Relaxed structures from a DFT study of interstitial Ti in HfZrO4 (P21)

They can include metastable forms and reference structures, such as a clean host or a free molecule. Learned potentials proposed many of the starting structures, and made any amorphous part.

A periodic cell (Hf32O128TiZr32, charge +3, atomic moments summing to 0.9 μB), relaxed in r2SCAN:
193
Lattice="10.1016 -10.1551 -0.0009 -10.1016 -10.1551 0.0009 -10.097 0 -10.5312" pbc="T T T"
Hf -8.917 -15.225 -10.36
Hf -19.032 -10.153 -10.377
Hf -13.944 -10.181 -10.424
Hf -8.921 -10.177 -10.362
Hf -3.851 -10.175 -10.357
Hf -13.936 -15.234 -10.287
Hf -13.964 -5.089 -10.343
Hf -8.969 -5.082 -10.316
O -7.856 -16.988 -9.823
O -12.932 -11.964 -9.828
O -7.894 -11.959 -9.823
O -2.836 -11.951 -9.841
O -12.912 -6.896 -9.827
O -7.903 -6.856 -9.798
O -2.81 -6.855 -9.778
O -7.853 -1.743 -9.804
O -5.255 -14.002 -9.36
O -15.311 -8.928 -9.395
O -10.285 -13.957 -9.319
O -10.279 -8.896 -9.339
O -5.218 -8.908 -9.319
O -0.197 -8.887 -9.34
O -10.305 -3.801 -9.325
O -5.25 -3.81 -9.296
O -15.29 -11.443 -9.171
O -10.268 -16.495 -9.13
O -10.264 -11.432 -9.125
O -5.232 -11.445 -9.137
O -0.164 -11.425 -9.15
O -10.303 -6.357 -9.102
O -5.148 -16.544 -9.006
O -5.219 -6.359 -9.027
O -7.93 -19.578 -8.664
O -12.95 -9.468 -8.659
O -12.988 -14.504 -8.569
O -7.943 -14.525 -8.583
O -2.879 -14.511 -8.614
O -2.88 -9.453 -8.608
O -7.902 -9.408 -8.649
O -7.978 -4.402 -8.566
Zr -8.933 -17.776 -8.09
Zr -8.902 -12.684 -8.068
Zr -3.864 -12.702 -8.071
Zr -13.871 -7.723 -8.124
Zr -8.9 -7.601 -8.051
Zr -8.901 -2.55 -8.064
Zr -13.965 -12.68 -8.041
Zr -3.858 -7.607 -8.027
Zr -16.345 -10.216 -7.862
Zr -6.243 -15.278 -7.781
Zr -1.179 -10.163 -7.758
Zr -11.3 -15.235 -7.743
Zr -11.236 -10.164 -7.74
Zr -6.212 -10.121 -7.75
Zr -6.234 -5.057 -7.7
Zr -11.272 -5.044 -7.738
O -7.237 -17.168 -7.206
O -12.258 -11.959 -7.174
O -2.148 -11.988 -7.194
O -7.207 -11.938 -7.194
O -7.218 -6.903 -7.157
O -2.154 -6.901 -7.165
O -7.154 -1.918 -7.24
O -12.419 -6.771 -7.074
O -9.959 -13.943 -6.663
O -4.943 -13.948 -6.742
O -9.918 -8.881 -6.672
O -4.863 -8.869 -6.656
O 0.198 -8.893 -6.661
O -15.044 -8.838 -6.734
O -9.909 -3.804 -6.66
O -4.847 -3.792 -6.639
O -9.928 -16.501 -6.451
O -14.945 -11.386 -6.49
O -9.899 -11.415 -6.468
O -4.813 -11.383 -6.495
O 0.208 -11.433 -6.482
O -9.939 -6.346 -6.465
O -4.862 -6.332 -6.412
O 2.788 -9.649 -6.097
O -5.257 -16.343 -6.02
O -7.381 -14.407 -5.985
O -2.168 -14.433 -5.982
O -12.336 -9.354 -6.03
O -7.236 -9.424 -5.975
O -2.183 -9.414 -5.972
O -7.243 -4.332 -5.93
O -2.183 -4.334 -5.938
Hf -6.399 -18.18 -5.486
Hf -6.187 -12.552 -5.495
Hf -11.302 -12.655 -5.437
Hf -1.158 -12.676 -5.439
Hf -11.236 -7.626 -5.426
Hf -6.223 -7.607 -5.418
Hf -1.2 -7.641 -5.436
Hf -6.215 -2.524 -5.436
Hf -3.652 -15.323 -5.061
Hf -9.189 -15.154 -5.126
Hf -13.937 -10.16 -5.099
Hf -8.907 -10.155 -5.092
Hf 1.097 -10.203 -5.085
Hf -3.858 -10.129 -5.093
Hf -8.921 -5.076 -5.09
Hf -3.879 -5.064 -5.076
Ti -6.463 -15.448 -4.655
O -7.76 -16.871 -4.6
O -7.88 -11.946 -4.556
O -2.834 -11.933 -4.557
O -7.907 -6.875 -4.558
O -2.85 -1.772 -4.558
O -2.808 -17.058 -4.507
O 2.205 -11.935 -4.549
O -2.831 -6.868 -4.545
O -5.264 -13.973 -4.178
O -5.172 -19.011 -4.093
O -0.192 -13.953 -4.06
O -10.291 -8.887 -4.075
O -5.238 -8.88 -4.065
O -0.177 -8.871 -4.039
O -5.251 -3.787 -4.05
O -0.247 -3.765 -4.022
O -0.186 -16.501 -3.852
O -10.26 -11.418 -3.864
O -5.223 -11.427 -3.897
O -0.169 -11.415 -3.86
O 4.871 -11.402 -3.876
O -0.137 -6.328 -3.858
O -5.22 -6.339 -3.826
O 2.319 -9.233 -3.552
O -5.093 -16.388 -3.533
O -2.861 -19.607 -3.354
O -7.869 -14.582 -3.4
O -2.875 -14.492 -3.35
O -7.94 -9.445 -3.35
O -2.879 -9.432 -3.353
O 2.152 -14.534 -3.328
O -2.902 -4.361 -3.321
Zr -8.892 -12.677 -2.785
Zr -3.844 -12.674 -2.81
Zr 1.198 -12.71 -2.79
Zr -8.909 -7.605 -2.795
Zr -3.868 -7.602 -2.786
Zr 1.174 -7.594 -2.76
Zr -3.881 -2.526 -2.782
Zr -3.828 -17.805 -2.704
Zr -11.268 -10.156 -2.47
Zr 3.879 -10.153 -2.474
Zr -6.232 -10.145 -2.487
Zr -1.187 -10.146 -2.468
Zr -6.233 -5.072 -2.451
Zr -1.151 -15.216 -2.439
Zr -1.218 -5.062 -2.426
Zr -6.22 -15.266 -2.086
O -2.168 -17.016 -1.881
O -7.186 -12.003 -1.918
O -2.172 -11.979 -1.919
O 2.886 -11.95 -1.924
O -7.204 -6.916 -1.919
O -2.153 -6.904 -1.91
O -2.151 -1.83 -1.921
O 2.854 -6.907 -1.828
O 0.188 -13.96 -1.39
O -9.923 -8.884 -1.404
O -4.859 -8.895 -1.433
O 0.22 -8.886 -1.43
O 5.205 -8.902 -1.403
O -4.862 -3.811 -1.397
O 0.195 -3.818 -1.407
O -4.812 -13.954 -1.334
O 0.206 -16.496 -1.194
O -9.881 -11.432 -1.217
O -4.843 -11.421 -1.236
O 0.186 -11.422 -1.202
O 5.253 -11.423 -1.212
O 0.192 -6.351 -1.18
O -4.872 -6.355 -1.138
O 5.209 -6.388 -0.989
O -2.182 -14.498 -0.681
O 2.836 -14.463 -0.705
O -7.25 -9.419 -0.731
O -2.174 -9.411 -0.72
O 2.824 -9.433 -0.745
O 7.877 -9.377 -0.724
O -2.197 -4.338 -0.685
O 2.789 -4.246 -0.59
Hf -1.17 -17.762 -0.158
Hf -1.169 -12.703 -0.161
Hf 3.889 -12.696 -0.17
Hf -6.239 -7.651 -0.177
Hf -1.153 -7.626 -0.17
Hf -1.165 -2.53 -0.178
Hf -6.198 -12.652 -0.135
Hf 3.842 -7.683 -0.076

A periodic cell (Hf32O128TiZr32, charge +3, atomic moments summing to 0.9 μB), relaxed in r2SCAN:
193
Lattice="10.1016 -10.1551 -0.0009 -10.1016 -10.1551 0.0009 -10.097 0 -10.5312" pbc="T T T"
Hf -13.943 -10.194 -10.459
Hf -13.996 -15.226 -10.369
Hf -8.904 -15.218 -10.374
Hf -8.918 -10.151 -10.368
Hf -19.047 -10.133 -10.389
Hf -3.879 -10.145 -10.372
Hf -8.915 -5.101 -10.359
Hf -13.962 -5.092 -10.329
O -7.798 -17.057 -9.816
O -12.919 -11.96 -9.826
O -7.885 -11.937 -9.815
O -2.821 -11.918 -9.813
O -12.933 -6.866 -9.797
O -7.905 -6.877 -9.832
O -2.852 -6.858 -9.841
O -15.228 -8.793 -9.653
O -7.737 -1.569 -9.625
O -5.239 -8.875 -9.365
O -10.274 -13.957 -9.33
O -5.24 -13.969 -9.298
O -10.306 -8.887 -9.345
O -0.159 -8.864 -9.333
O -10.284 -3.792 -9.329
O -5.247 -3.779 -9.312
O -10.317 -16.46 -9.165
O -15.249 -11.398 -9.111
O -10.271 -11.43 -9.116
O -5.22 -11.42 -9.127
O -0.15 -11.404 -9.145
O -10.283 -6.337 -9.118
O -5.238 -6.323 -9.132
O -5.197 -16.502 -8.932
O -12.948 -9.5 -8.687
O -7.779 -19.363 -8.617
O -12.997 -14.497 -8.614
O -7.92 -14.512 -8.621
O -2.873 -14.488 -8.619
O -7.955 -9.442 -8.616
O -2.883 -9.434 -8.629
O -7.945 -4.347 -8.614
Ti -6.437 -17.927 -8.532
Zr -13.925 -12.687 -8.056
Zr -8.891 -12.694 -8.066
Zr -3.846 -12.66 -8.068
Zr -8.913 -7.605 -8.06
Zr -3.876 -7.592 -8.077
Zr -8.998 -2.578 -8.065
Zr -9.18 -17.696 -8.02
Zr -13.722 -7.747 -8.046
Zr -11.24 -10.176 -7.753
Zr -6.238 -10.14 -7.754
Zr -11.318 -15.19 -7.725
Zr -16.51 -10.534 -7.738
Zr -1.226 -10.173 -7.736
Zr -11.275 -5.038 -7.722
Zr -6.227 -5.044 -7.724
Zr -6.205 -15.069 -7.643
O -7.369 -16.94 -7.162
O -7.19 -11.993 -7.174
O -2.134 -11.99 -7.18
O -7.205 -6.888 -7.215
O -2.14 -6.907 -7.214
O -12.282 -11.929 -7.125
O -15.402 -8.696 -7.139
O -12.241 -6.805 -7.148
O -7.262 -2.036 -7.076
O -9.922 -13.96 -6.669
O -9.989 -8.886 -6.669
O -4.882 -8.872 -6.721
O 0.147 -8.889 -6.687
O -4.825 -13.913 -6.626
O -9.906 -3.812 -6.647
O -4.852 -3.761 -6.637
O -9.899 -11.424 -6.459
O -4.848 -11.401 -6.474
O 0.211 -11.427 -6.466
O -9.897 -6.341 -6.467
O -4.839 -6.324 -6.484
O -9.958 -16.482 -6.447
O -4.959 -16.475 -6.351
O -15.028 -11.35 -6.422
O -12.538 -9.228 -6.122
O -2.197 -14.482 -5.951
O 2.801 -9.492 -5.977
O -7.287 -9.389 -6.012
O -2.21 -9.401 -5.996
O -2.21 -4.312 -5.976
O -7.27 -14.421 -5.946
O -7.202 -4.403 -5.912
Hf -6.235 -7.604 -5.467
Hf -6.257 -17.817 -5.402
Hf -11.231 -12.715 -5.424
Hf -6.198 -12.659 -5.409
Hf -1.17 -12.704 -5.403
Hf -11.278 -7.575 -5.428
Hf -1.2 -7.628 -5.419
Hf -6.217 -2.585 -5.328
Hf -8.922 -15.236 -5.081
Hf -3.88 -15.246 -5.078
Hf -3.868 -10.152 -5.128
Hf 1.164 -10.173 -5.072
Hf -8.924 -10.141 -5.107
Hf -8.91 -5.088 -5.092
Hf -3.882 -5.072 -5.104
Hf -13.886 -10.268 -5.027
O -2.825 -11.945 -4.552
O -7.937 -6.896 -4.601
O -2.852 -6.857 -4.595
O 2.193 -6.866 -4.577
O -2.845 -17.007 -4.548
O -7.829 -11.865 -4.501
O 2.227 -11.933 -4.51
O -2.797 -1.816 -4.516
O -5.165 -19.08 -4.214
O -5.257 -8.918 -4.172
O -5.257 -13.982 -4.052
O -10.347 -8.899 -4.096
O -0.187 -8.885 -4.074
O -0.182 -3.816 -4.068
O -0.185 -13.964 -4.043
O -5.217 -3.824 -4.021
O -0.207 -16.497 -3.874
O -5.183 -11.46 -3.877
O -10.258 -11.438 -3.854
O -5.243 -6.358 -3.88
O -0.186 -6.348 -3.857
O -5.249 -16.542 -3.804
O 4.911 -11.469 -3.804
O -0.173 -11.433 -3.842
O 2.185 -14.487 -3.358
O -7.97 -9.399 -3.387
O -2.855 -9.414 -3.405
O 2.199 -9.399 -3.358
O -2.856 -19.62 -3.349
O -7.947 -14.527 -3.343
O -2.889 -14.518 -3.328
O -2.881 -4.381 -3.343
Zr -3.834 -7.616 -2.862
Zr -3.864 -17.774 -2.809
Zr -8.925 -12.717 -2.786
Zr -3.839 -12.711 -2.788
Zr 1.183 -12.693 -2.777
Zr -8.984 -7.607 -2.846
Zr 1.183 -7.603 -2.793
Zr -3.84 -2.569 -2.726
Zr -6.295 -10.246 -2.61
Zr -6.228 -15.228 -2.461
Zr -1.185 -15.217 -2.455
Zr -11.269 -10.162 -2.464
Zr 3.851 -10.183 -2.469
Zr -1.18 -10.144 -2.483
Zr -1.186 -5.081 -2.465
Zr -6.219 -5.035 -2.486
O -7.295 -6.812 -2.037
O -2.16 -17.059 -1.93
O -7.239 -12.019 -1.879
O 2.895 -11.977 -1.892
O -2.176 -11.948 -1.898
O -2.168 -6.892 -1.922
O 2.865 -6.875 -1.906
O -2.129 -1.83 -1.904
O -4.928 -8.952 -1.647
O 5.207 -8.898 -1.465
O -4.874 -13.968 -1.381
O 0.193 -13.973 -1.389
O -9.935 -8.89 -1.417
O 0.177 -8.883 -1.414
O -4.862 -3.822 -1.364
O 0.16 -3.81 -1.397
O -4.855 -16.509 -1.192
O 0.201 -16.509 -1.193
O -9.87 -11.427 -1.166
O -4.884 -11.447 -1.209
O 0.193 -11.424 -1.19
O 5.261 -11.44 -1.175
O -4.839 -6.363 -1.223
O 0.188 -6.344 -1.198
O -7.314 -9.442 -0.832
O -2.232 -9.359 -0.759
O -2.206 -14.483 -0.703
O 2.852 -14.478 -0.711
O 2.842 -9.41 -0.712
O 7.892 -9.402 -0.716
O -2.232 -4.324 -0.693
O 2.828 -4.292 -0.684
Hf -6.252 -7.72 -0.576
Hf -1.214 -17.763 -0.202
Hf -6.217 -12.695 -0.164
Hf -1.159 -12.704 -0.167
Hf 3.88 -12.692 -0.15
Hf -1.157 -7.612 -0.19
Hf 3.867 -7.614 -0.181
Hf -1.185 -2.542 -0.165

A periodic cell (Hf16O64TiZr16, charge +4), relaxed in HSE06:
97
Lattice="-0.0046 0 10.5321 10.0993 0 5.2652 -0.0023 10.1551 5.266" pbc="T T T"
Zr 1.147 2.522 2.448
Zr 3.877 0.008 2.633
O 2.765 3.095 3.483
O 0.164 1.244 3.773
O 5.129 1.258 3.771
O 0.222 6.331 3.818
O 0.138 3.788 4.063
O 2.755 0.535 4.313
O 5.01 3.691 4.663
O 2.692 6.026 4.703
Hf 3.613 2.146 5.225
Hf 1.064 5.093 5.497
O 2.262 3.444 6.017
O 2.265 8.476 5.998
O 7.401 3.267 6.097
O 5.006 1.235 6.422
O 9.955 1.256 6.424
O 4.863 6.327 6.433
O 2.412 0.954 6.816
O 7.34 0.656 7.038
O 5.24 3.884 7.234
O 7.356 5.948 7.153
O 2.119 5.792 7.255
Zr 1.185 2.537 7.663
Zr 1.206 7.588 7.693
Zr 6.237 7.632 7.688
Zr 6.447 2.358 7.773
Zr 3.859 5.037 8.069
Zr 8.968 5.111 8.057
O 2.903 8.316 8.518
O 2.805 3.209 8.613
O 7.918 8.406 8.595
O 7.74 3.53 8.813
O 0.173 1.245 9.021
O 5.215 6.356 8.999
O 5.129 1.329 9.057
O 0.152 6.329 9.095
O 5.276 8.928 9.189
O 0.127 3.775 9.29
O 0.165 8.841 9.277
O 2.716 0.586 9.506
O 7.792 0.917 9.593
O 7.978 5.929 9.755
O 2.798 5.865 9.905
O 4.729 4.013 9.966
Hf 3.931 7.753 10.23
Hf 3.614 2.164 10.315
Hf 8.946 7.659 10.309
Hf 8.916 2.528 10.358
Hf 6.271 0.036 10.628
Hf 6.476 5.029 10.622
Hf 0.959 5.075 10.587
Hf 1.128 10.047 10.646
Hf 6.291 10.116 10.597
O 2.344 3.522 11.226
O 2.251 8.367 11.238
O 7.272 8.357 11.211
O 7.23 3.278 11.304
Ti 3.698 4.945 11.323
O 4.94 6.354 11.479
O 9.949 1.228 11.654
O 4.939 1.327 11.657
O 9.865 6.367 11.739
O 4.898 8.854 11.825
O 9.874 3.786 11.948
O 9.956 8.883 11.877
O 2.384 1.024 12.059
O 7.29 0.791 12.336
O 7.223 5.819 12.386
O 4.885 4.016 12.476
O 2.46 5.696 12.517
Zr 6.257 2.475 13.046
Zr 1.273 7.59 13.011
Zr 6.233 7.585 12.955
Zr 3.925 10.11 13.184
Zr 8.854 5.091 13.33
Zr 8.949 10.08 13.268
O 2.953 8.321 13.809
O 7.916 8.311 13.848
O 7.795 3.359 13.96
Zr 3.817 4.864 14.107
O 5.25 6.316 14.415
O 0.231 8.858 14.508
O 5.29 8.931 14.484
O 7.869 0.804 14.943
O 7.922 5.798 15.109
Hf 8.911 2.479 15.572
Hf 8.886 7.588 15.622
Hf 3.935 7.695 15.616
Hf 1.124 10.1 15.895
Hf 6.311 5.002 16.152
O 7.302 8.475 16.478
O 10.005 6.354 17.005
O 4.907 8.918 17.104
O 9.98 3.812 17.194
O 9.985 8.85 17.191
Zr 8.925 10.125 18.497

A periodic cell (Hf16O64TiZr16, charge +3, net moment 1 μB), relaxed in HSE06:
97
Lattice="-0.0046 0 10.5321 10.0993 0 5.2652 -0.0023 10.1551 5.266" pbc="T T T"
Zr 1.164 2.545 2.445
Zr 3.886 0.02 2.656
O 2.787 3.163 3.452
O 0.182 1.257 3.772
O 5.157 1.263 3.774
O 0.203 6.337 3.832
O 0.158 3.795 4.058
O 2.769 0.611 4.331
O 5 3.745 4.578
O 2.744 5.979 4.68
Hf 3.658 2.241 5.199
Hf 1.103 5.098 5.48
O 2.242 3.421 6.019
O 2.244 8.443 5.992
O 7.367 3.266 6.059
O 4.987 1.236 6.404
O 9.954 1.262 6.433
O 4.85 6.335 6.453
O 2.385 0.93 6.867
O 7.327 0.669 7.054
O 5.176 3.861 7.159
O 2.132 5.796 7.249
O 7.302 5.906 7.181
Zr 6.416 2.382 7.746
Zr 1.182 2.546 7.677
Zr 1.209 7.591 7.706
Zr 6.225 7.619 7.702
Zr 3.855 5.036 8.082
Zr 8.938 5.113 8.072
O 2.892 8.359 8.536
O 2.82 3.191 8.612
O 7.92 8.382 8.596
O 7.769 3.474 8.775
O 0.184 1.248 9.04
O 5.137 1.308 9.04
O 5.191 6.363 9.029
O 0.149 6.349 9.113
O 5.272 8.927 9.204
O 0.157 3.796 9.313
O 0.168 8.861 9.281
O 2.735 0.554 9.54
O 7.827 0.877 9.632
O 7.956 5.894 9.791
O 4.787 3.97 9.91
O 2.762 5.902 9.871
Hf 3.926 7.739 10.246
Hf 3.639 2.147 10.308
Hf 8.951 2.524 10.349
Hf 8.938 7.638 10.322
Hf 6.275 0.014 10.629
Hf 0.961 5.126 10.646
Hf 6.289 10.126 10.6
Hf 6.457 4.986 10.7
Hf 1.149 10.074 10.651
O 2.339 3.485 11.222
O 2.253 8.393 11.239
O 7.27 8.363 11.213
O 7.295 3.253 11.299
Ti 3.684 4.9 11.272
O 4.902 6.353 11.552
O 9.952 1.236 11.667
O 4.949 1.306 11.653
O 9.888 6.366 11.744
O 4.902 8.859 11.829
O 9.893 3.797 11.949
O 9.95 8.883 11.893
O 2.38 1.002 12.086
O 7.292 0.743 12.348
O 5.041 3.97 12.423
O 7.244 5.836 12.415
O 2.271 5.724 12.466
Zr 6.289 2.466 13.045
Zr 1.26 7.573 12.995
Zr 6.233 7.596 12.958
Zr 3.905 10.099 13.172
Zr 8.882 5.092 13.343
Zr 8.95 10.1 13.277
O 2.947 8.295 13.804
O 7.912 8.332 13.849
O 7.843 3.349 13.946
Zr 3.841 4.933 13.883
O 5.27 6.328 14.431
O 0.214 8.859 14.527
O 5.281 8.919 14.491
O 7.878 0.807 14.956
O 7.916 5.805 15.111
Hf 8.924 2.503 15.582
Hf 8.879 7.606 15.613
Hf 3.923 7.678 15.621
Hf 1.116 10.094 15.908
Hf 6.272 5.023 16.115
O 7.274 8.433 16.48
O 9.912 6.372 17.019
O 4.893 8.911 17.118
O 9.962 3.814 17.205
O 9.98 8.862 17.186
Zr 8.935 10.117 18.516

A periodic cell (Hf16O64TiZr16, charge +2, net moment 2 μB), relaxed in HSE06:
97
Lattice="-0.0046 0 10.5321 10.0993 0 5.2652 -0.0023 10.1551 5.266" pbc="T T T"
O 2.239 0.853 1.811
Zr 1.183 2.579 2.471
Zr 3.864 0.046 2.756
O 2.841 3.271 3.411
O 0.191 1.291 3.822
O 5.21 1.282 3.826
O 0.198 6.352 3.846
O 0.154 3.819 4.056
O 2.846 0.726 4.513
O 2.807 5.9 4.644
Hf 3.829 2.478 5.162
Hf 1.127 5.094 5.458
O 2.195 3.331 5.993
O 7.276 3.274 6.007
O 2.19 8.392 5.996
O 4.89 1.231 6.437
O 9.914 1.294 6.476
O 4.835 6.344 6.48
O 4.93 3.782 6.836
O 7.254 0.731 7.142
O 2.196 0.761 7.123
O 2.135 5.808 7.214
O 7.213 5.83 7.226
Zr 1.161 2.546 7.711
Zr 6.296 2.475 7.713
Zr 1.187 7.624 7.73
Zr 6.211 7.629 7.745
Zr 3.844 5.067 8.02
Zr 8.936 0.012 8.053
Zr 8.905 5.112 8.089
O 2.834 3.213 8.584
O 2.86 8.406 8.594
O 7.919 8.361 8.606
O 7.824 3.361 8.686
O 5.186 1.276 9.05
O 0.177 1.272 9.106
O 0.125 6.379 9.126
O 5.16 6.376 9.089
O 0.149 3.818 9.318
O 0.168 8.903 9.306
O 5.252 8.927 9.278
O 4.966 3.915 9.637
O 2.809 0.579 9.72
O 7.886 0.787 9.767
O 2.707 5.918 9.77
O 7.933 5.872 9.822
Hf 3.772 2.264 10.271
Hf 8.934 7.649 10.349
Hf 3.889 7.733 10.304
Hf 8.93 2.542 10.363
Hf 6.252 -0.001 10.685
Hf 6.369 5.049 10.739
Hf 0.925 5.139 10.682
Hf 1.166 10.152 10.684
Hf 6.255 10.151 10.659
Ti 3.62 4.824 11.077
O 2.235 3.365 11.193
O 2.209 8.387 11.247
O 7.254 8.373 11.238
O 7.274 3.291 11.275
O 4.895 1.288 11.702
O 9.91 1.273 11.712
O 4.829 6.341 11.675
O 9.891 6.374 11.746
O 9.898 3.823 11.946
O 4.881 8.866 11.888
O 9.921 8.906 11.933
O 4.985 3.896 12.22
O 7.245 0.735 12.424
O 2.207 5.74 12.381
O 7.224 5.848 12.47
Zr 1.205 7.612 12.99
Zr 6.231 7.635 12.995
Zr 6.253 2.523 13.051
Zr 3.852 10.1 13.235
Zr 8.893 5.097 13.331
Zr 3.879 5.071 13.646
O 2.913 8.271 13.837
O 7.89 3.31 13.907
O 7.897 8.369 13.877
O 5.283 6.375 14.454
O 0.199 8.887 14.563
O 5.239 8.916 14.555
O 5.176 3.8 14.799
O 7.899 0.767 15.045
O 7.922 5.816 15.124
Hf 8.906 2.523 15.612
Hf 8.883 7.66 15.62
Hf 3.883 7.678 15.656
Hf 6.256 5.084 16.037
Hf 1.117 10.14 15.965
O 7.225 8.38 16.508
O 9.846 6.395 17.043
O 9.904 3.834 17.21
O 4.86 8.907 17.192
O 9.935 8.894 17.195
Zr 8.922 10.15 18.563

A periodic cell (Hf16O64TiZr16, charge +1, net moment 1 μB), relaxed in HSE06:
97
Lattice="-0.0046 0 10.5321 10.0993 0 5.2652 -0.0023 10.1551 5.266" pbc="T T T"
O 2.222 0.806 1.941
Zr 1.013 2.564 2.47
O 2.677 3.481 3.495
O 5.022 1.338 3.624
O 0.168 6.35 3.847
O 0.152 1.256 3.859
O 0.107 3.831 4.069
O 2.81 0.739 4.554
O 2.839 5.914 4.573
Hf 3.843 2.524 5.151
Hf 1.165 0.001 5.434
Hf 1.185 5.059 5.418
O 7.213 3.269 5.936
O 2.158 3.278 5.995
O 2.259 8.458 6.055
O 4.894 1.235 6.372
O 9.877 1.265 6.464
O 4.859 6.337 6.475
O 4.845 3.791 6.675
O 7.236 0.698 7.162
O 2.172 0.755 7.169
O 2.171 5.814 7.17
O 7.209 5.783 7.175
Zr 1.138 2.548 7.721
Zr 6.254 2.534 7.684
Zr 1.147 7.594 7.728
Zr 6.271 7.581 7.738
Zr 3.871 5.116 8.04
Zr 8.896 5.091 8.065
Zr 3.831 9.925 8.085
O 7.929 3.245 8.568
O 2.833 3.316 8.559
O 7.928 8.349 8.626
O 2.838 8.214 8.682
O 5.186 1.257 8.971
O 0.143 1.266 9.12
O 0.19 6.332 9.128
O 5.231 6.352 9.133
O 0.205 3.796 9.326
O 5.274 3.818 9.269
O 0.19 8.875 9.325
O 5.22 8.872 9.358
O 2.82 0.748 9.757
O 7.88 0.752 9.786
O 2.883 5.762 9.846
O 7.879 5.834 9.806
Hf 3.882 2.52 10.131
Hf 8.905 2.535 10.354
Hf 3.862 7.567 10.414
Hf 8.942 7.607 10.361
Hf 1.176 0.022 10.706
Hf 1.191 5.059 10.711
Hf 6.222 5.073 10.698
Hf 6.262 10.101 10.709
O 7.242 3.301 11.205
O 2.255 3.242 11.318
O 2.215 8.387 11.281
O 7.269 8.361 11.255
O 4.918 1.281 11.561
O 9.894 1.272 11.736
O 9.924 6.348 11.728
O 4.875 6.33 11.775
O 9.898 3.815 11.944
O 9.931 8.887 11.938
O 4.826 3.791 11.976
O 4.892 8.851 11.96
O 7.253 0.704 12.409
O 2.184 5.842 12.436
O 7.238 5.814 12.441
Ti 3.616 2.325 12.773
Zr 6.317 2.494 12.946
Zr 1.175 7.622 13.005
Zr 6.259 7.616 13.015
Zr 8.916 5.089 13.335
Zr 3.835 10.111 13.268
Zr 8.907 10.142 13.33
Zr 3.861 5.208 13.389
O 7.924 3.317 13.886
O 2.874 8.331 13.895
O 7.934 8.339 13.887
O 5.249 6.378 14.414
O 5.144 3.821 14.589
O 0.2 8.894 14.609
O 5.231 8.893 14.59
O 7.817 0.798 15.017
O 7.9 5.819 15.089
Hf 8.901 2.551 15.601
Hf 8.936 7.598 15.639
Hf 3.879 7.652 15.656
Hf 6.206 5.06 15.943
Hf 6.247 10.122 15.93
O 7.264 8.339 16.513
O 9.923 6.348 17.01
O 9.869 3.835 17.161
O 4.923 8.851 17.218
O 9.919 8.882 17.222
Zr 8.922 10.148 18.586

A periodic cell (Hf16O64TiZr16), relaxed in HSE06:
97
Lattice="-0.0046 0 10.5321 10.0993 0 5.2652 -0.0023 10.1551 5.266" pbc="T T T"
O 2.259 0.876 1.927
Zr 1.063 2.576 2.519
O 2.544 3.582 3.635
O 5.141 1.253 3.742
O 0.169 6.347 3.823
O 0.164 1.256 3.867
O 0.058 3.832 4.111
O 2.804 0.791 4.51
Hf 3.812 2.508 5.182
Hf 1.185 0.005 5.436
Hf 1.232 5.032 5.399
O 7.209 3.246 5.933
O 2.183 3.304 6.102
O 2.303 8.489 6.071
O 4.879 1.239 6.45
O 9.897 1.266 6.489
O 4.872 6.321 6.452
O 4.871 3.8 6.672
O 7.234 0.697 7.161
O 2.202 0.759 7.174
O 2.195 5.824 7.168
O 7.206 5.75 7.15
Zr 6.247 2.53 7.71
Zr 1.18 7.594 7.73
Zr 6.287 7.553 7.732
Zr 1.174 2.554 7.775
Zr 3.897 9.97 8.028
Zr 3.872 5.082 8.053
Zr 8.894 5.086 8.071
O 7.929 3.224 8.572
O 7.955 8.33 8.603
O 2.853 3.309 8.659
O 2.849 8.271 8.668
O 5.238 1.253 9.074
O 0.195 6.334 9.114
O 5.225 6.331 9.108
O 0.171 1.261 9.151
O 5.284 3.806 9.28
O 5.241 8.843 9.337
O 0.198 8.878 9.33
O 0.223 3.794 9.363
O 7.907 0.717 9.796
O 2.85 0.772 9.795
O 2.873 5.797 9.832
O 7.872 5.843 9.786
Hf 3.921 2.532 10.287
Hf 8.918 2.51 10.38
Hf 3.87 7.583 10.395
Hf 8.944 7.602 10.365
Hf 1.21 0.033 10.733
Hf 1.206 5.074 10.729
Hf 6.227 5.059 10.7
Hf 6.225 10.143 10.68
O 7.285 3.296 11.221
O 7.27 8.377 11.233
O 2.223 8.404 11.266
O 2.309 3.345 11.426
O 4.916 1.233 11.692
O 4.891 6.337 11.737
O 9.957 6.337 11.701
O 9.927 1.268 11.757
O 4.911 3.77 11.924
O 4.889 8.87 11.949
O 9.922 3.804 11.984
O 9.958 8.883 11.95
O 7.303 0.681 12.398
O 7.268 5.823 12.423
O 2.186 5.902 12.416
Ti 3.73 2.421 13.007
Zr 6.371 2.463 12.961
Zr 1.193 7.635 13.015
Zr 6.254 7.607 12.987
Zr 8.931 5.087 13.33
Zr 3.866 10.149 13.311
Zr 8.907 10.137 13.325
Zr 3.818 5.136 13.35
O 7.946 3.326 13.915
O 7.945 8.318 13.862
O 2.876 8.381 13.899
O 5.255 6.33 14.388
O 5.082 3.739 14.511
O 0.212 8.891 14.63
O 5.26 8.875 14.575
O 7.853 0.783 15.027
O 7.906 5.808 15.088
O 2.824 5.97 15.094
Hf 8.917 2.544 15.627
Hf 3.897 7.638 15.634
Hf 8.942 7.595 15.626
Hf 6.2 5.035 15.917
Hf 6.256 10.116 15.945
O 7.278 8.322 16.499
O 9.915 6.345 17.002
O 9.894 3.826 17.193
O 4.959 8.825 17.2
O 9.94 8.884 17.226
Zr 8.955 10.14 18.607
